Relaxed structures: Im-3m V(110) on Pnma NiSi(001)

11 cells of V(110) on 4 of NiSi(001), with [3-3-1] along [010]; the film is strained by +2.9% and −4.3% in the plane and +0.4% along its normal. The learned potential PET-MAD placed the film on the substrate, for up to three pairs of terminations. DFT then relaxed up to 6 Å on each side of the interface, with the rest of the substrate held and the rest of the film rigid, and the same atoms of each slab alone.

The interface (Ni40Si40V66), relaxed in r2SCAN+rVV10:
146
Lattice="6.657 0 0 0 10.218 0 0 0 38.4" pbc="T T F"
Si 2.498 0.936 6.875
Si 5.826 0.936 6.875
Si 2.498 6.045 6.875
Si 5.826 6.045 6.875
Ni 0.832 2.421 7.292
Ni 4.16 2.421 7.292
Ni 0.832 7.53 7.292
Ni 4.16 7.53 7.292
Ni 0.833 5.022 7.955
Ni 4.161 5.022 7.955
Ni 0.833 10.131 7.955
Ni 4.161 10.131 7.955
Si 2.496 3.463 8.43
Si 5.825 3.463 8.43
Si 2.496 8.572 8.43
Si 5.825 8.572 8.43
Si 0.832 1.612 9.447
Si 4.161 1.612 9.447
Si 0.832 6.721 9.447
Si 4.161 6.721 9.447
Ni 2.496 0.024 10.002
Ni 5.825 0.024 10.002
Ni 2.496 5.133 10.002
Ni 5.825 5.133 10.002
Ni 2.496 2.599 10.663
Ni 5.825 2.599 10.663
Ni 2.496 7.708 10.663
Ni 5.825 7.708 10.663
Si 0.833 4.193 11.259
Si 4.161 4.193 11.259
Si 0.833 9.302 11.259
Si 4.161 9.302 11.259
Si 2.496 0.914 12.174
Si 5.825 0.914 12.174
Si 2.496 6.023 12.174
Si 5.825 6.023 12.174
Ni 0.832 2.513 12.763
Ni 4.161 2.513 12.763
Ni 0.832 7.622 12.763
Ni 4.161 7.622 12.763
Ni 0.832 5.068 13.445
Ni 4.161 5.068 13.445
Ni 0.832 10.177 13.445
Ni 4.161 10.177 13.445
Si 2.496 3.469 14.034
Si 5.825 3.469 14.034
Si 2.496 8.578 14.034
Si 5.825 8.578 14.034
Si 0.833 1.629 14.954
Si 4.153 1.624 14.967
Si 4.148 6.736 14.969
Si 0.842 6.761 14.977
Ni 5.826 0.018 15.55
Ni 2.488 0.013 15.563
Ni 2.477 5.151 15.586
Ni 5.861 5.177 15.551
Ni 2.485 2.579 16.178
Ni 5.83 2.615 16.179
Ni 5.798 7.707 16.241
Ni 2.51 7.669 16.273
Si 0.829 4.176 16.841
Si 4.188 4.251 16.788
Si 0.831 9.229 16.861
Si 4.151 9.296 16.896
Si 5.865 0.984 17.683
Si 2.497 0.855 17.757
Si 2.493 5.906 17.933
Si 5.872 6.166 17.857
Ni 4.066 2.512 18.142
Ni 0.984 2.453 18.304
Ni 3.982 7.575 18.444
Ni 1.054 7.589 18.552
Ni 4.276 0.226 19.024
Ni 4.426 4.955 19.029
Ni 0.727 10.198 18.962
Ni 0.627 4.9 19.075
Si 5.772 8.637 19.244
Si 2.577 3.73 19.295
Si 5.82 3.08 19.369
Si 2.57 9.04 19.485
V 6.261 1.233 21.021
V 3.854 2.324 20.969
V 5.178 6.823 21
V 2.199 0.526 21.158
V 1.201 3.148 21.16
V 0.541 8.748 21.197
V 3.107 5.088 21.304
V 0.816 6.058 21.25
V 4.615 9.549 21.269
V 5.544 4.256 21.392
V 2.84 7.684 21.402
V 4.213 0.879 23.191
V 1.743 1.797 23.22
V 5.94 2.693 23.244
V 0.026 10.2 23.218
V 3.489 3.616 23.268
V 1.065 4.56 23.327
V 5.352 5.536 23.323
V 0.614 7.396 23.334
V 4.898 8.314 23.314
V 2.466 9.265 23.305
V 2.951 6.427 23.401
V 3.86 2.257 25.347
V 2.091 0.423 25.355
V 6.289 1.344 25.351
V 1.435 3.165 25.376
V 5.656 4.085 25.399
V 3.246 5.021 25.404
V 0.841 5.961 25.425
V 5.114 6.926 25.395
V 2.711 7.879 25.429
V 0.293 8.809 25.378
V 4.533 9.728 25.388
V 4.189 0.87 27.494
V 1.768 1.799 27.494
V 6.004 2.728 27.494
V 3.584 3.656 27.494
V 1.163 4.585 27.494
V 5.399 5.514 27.494
V 2.978 6.443 27.494
V 0.558 7.372 27.494
V 4.794 8.301 27.494
V 2.373 9.23 27.494
V 6.61 10.159 27.494
V 2.072 0.399 29.626
V 6.309 1.328 29.626
V 3.888 2.257 29.626
V 1.467 3.186 29.626
V 5.703 4.115 29.626
V 3.283 5.044 29.626
V 0.862 5.973 29.626
V 5.098 6.902 29.626
V 2.677 7.83 29.626
V 0.257 8.759 29.626
V 4.493 9.688 29.626
V 4.193 0.861 31.613
V 1.773 1.79 31.613
V 6.009 2.719 31.613
V 3.588 3.648 31.613
V 1.167 4.577 31.613
V 5.404 5.506 31.613
V 2.983 6.434 31.613
V 0.562 7.363 31.613
V 4.799 8.292 31.613
V 2.378 9.221 31.613
V 6.614 10.15 31.613

The strained slab of Im-3m V(110) alone (V66), relaxed in r2SCAN+rVV10:
66
Lattice="6.657 0 0 0 10.218 0 0 0 24" pbc="T T F"
V 2.075 0.398 6.834
V 6.311 1.325 6.833
V 3.891 2.255 6.834
V 1.469 3.184 6.834
V 5.708 4.113 6.833
V 3.286 5.042 6.836
V 0.862 5.971 6.833
V 5.103 6.9 6.832
V 2.681 7.829 6.835
V 0.257 8.757 6.833
V 4.496 9.686 6.832
V 4.19 0.864 8.821
V 1.769 1.794 8.82
V 6.006 2.722 8.82
V 3.585 3.651 8.821
V 1.164 4.58 8.821
V 5.401 5.509 8.821
V 2.98 6.438 8.821
V 0.559 7.366 8.82
V 4.795 8.295 8.821
V 2.374 9.225 8.82
V 6.61 10.153 8.821
V 2.069 0.405 10.952
V 6.306 1.333 10.953
V 3.886 2.263 10.952
V 1.465 3.192 10.952
V 5.702 4.12 10.952
V 3.281 5.05 10.952
V 0.86 5.978 10.952
V 5.096 6.906 10.951
V 2.676 7.836 10.952
V 0.254 8.765 10.952
V 4.491 9.694 10.952
V 4.19 0.871 13.049
V 1.769 1.799 13.049
V 6.005 2.728 13.049
V 3.585 3.657 13.049
V 1.164 4.586 13.049
V 5.4 5.515 13.049
V 2.979 6.444 13.049
V 0.559 7.373 13.049
V 4.795 8.302 13.049
V 2.374 9.231 13.049
V 6.611 10.159 13.049
V 2.073 0.4 15.18
V 6.309 1.329 15.18
V 3.889 2.258 15.18
V 1.468 3.187 15.18
V 5.704 4.115 15.18
V 3.284 5.044 15.18
V 0.863 5.973 15.18
V 5.099 6.902 15.18
V 2.678 7.831 15.18
V 0.258 8.76 15.18
V 4.494 9.689 15.18
V 4.194 0.862 17.168
V 1.774 1.791 17.168
V 6.01 2.72 17.168
V 3.589 3.648 17.168
V 1.168 4.577 17.168
V 5.405 5.506 17.168
V 2.984 6.435 17.168
V 0.563 7.364 17.168
V 4.8 8.293 17.168
V 2.379 9.222 17.168
V 6.615 10.151 17.168
